Monoclinic V6C3N2 from first principles

V6C3N2 was derived from Ti6C3N2 (C2/m; itself a constructed crystal) by replacing Ti by V.

r2SCAN: meta-GGA DFT, gave the structure
PBEsol: plane-wave DFT, relaxed for itself

Computing times, on virtual CPUs of a shared AMD EPYC server
Method | k-points | One run
r2SCAN | 8×8×7 | 80 s on 1 CPU
PBEsol | 8×8×7 | 64 s on 1 CPU
r2SCAN+SOC | 8×8×7 | 69 s on 6 CPUs
PBEsol+DMFT (w2dynamics) | 8×8×8 | not given
One run is the wall time to compute the 11-atom cell from scratch, at fixed geometry with those k-points, plus any analysis of its bands, orbitals and charges, which differs between methods. DMFT's k-points and times are for primitive cells, which can have fewer atoms, and one run covers its bands and all the iterations of its loop.

The formation energy's elemental references include diamond-cubic C. The resistivity is only the part that phonons cause in a perfect, ordered crystal, by the Boltzmann equation with harmonic phonons and no thermal expansion. In tests, half of 74 compounds measured 1.1 to 2 times r2SCAN's value, or 1.2 to 2.1 times PBEsol's, in part from their defects. A quarter measured more, carbides often several times as much, and a few about a third less than was computed. The mean over directions is the inverse of the mean conductivity, and is near a polycrystal's value.

Method | Formation energy (eV/atom) | Volume per atom (Å³) | Resistivity from phonons at 300 K (mean over directions), in μΩ cm | Bulk modulus (GPa)
r2SCAN | −0.901 | 9.51 | 41.0 | n/a
PBEsol | −0.882 | 9.32 | 36.8 | 267

It has no band gap in r2SCAN, and the states at the Fermi level are mainly V d. Dynamical mean-field theory (PBEsol+DMFT in w2dynamics; U = 5.8 eV and J = 0.64 eV on V d; a static U of 6 eV on N p) describes the paramagnet at 600 K. Such results depend on U and J, and some true Mott insulators stay metals. The paramagnet is a Fermi liquid. It has a mass enhancement of 1.3 and no large unscreened d moment.

At 0 K, r2SCAN finds no imaginary vibration in a supercell of 88 atoms.

The crystal is monoclinic (C2/m). Its primitive cell in JSON:
{"lattice_angstrom": [[2.5238, -4.3875, -0.0012], [2.5238, 4.3875, -0.0012], [-1.6919, 0.0, 4.7246]], "species": ["C", "C", "C", "N", "N", "V", "V", "V", "V", "V", "V"], "fractional": [[0.0, 0.0, 0.0], [0.6628, 0.3372, 0.0], [0.3372, 0.6628, 0.0], [0.8345, 0.1655, 0.5], [0.1655, 0.8345, 0.5], [0.2354, 0.2354, 0.7715], [0.7646, 0.7646, 0.2285], [0.0578, 0.4137, 0.2424], [0.9422, 0.5863, 0.7576], [0.5863, 0.9422, 0.7576], [0.4137, 0.0578, 0.2424]]}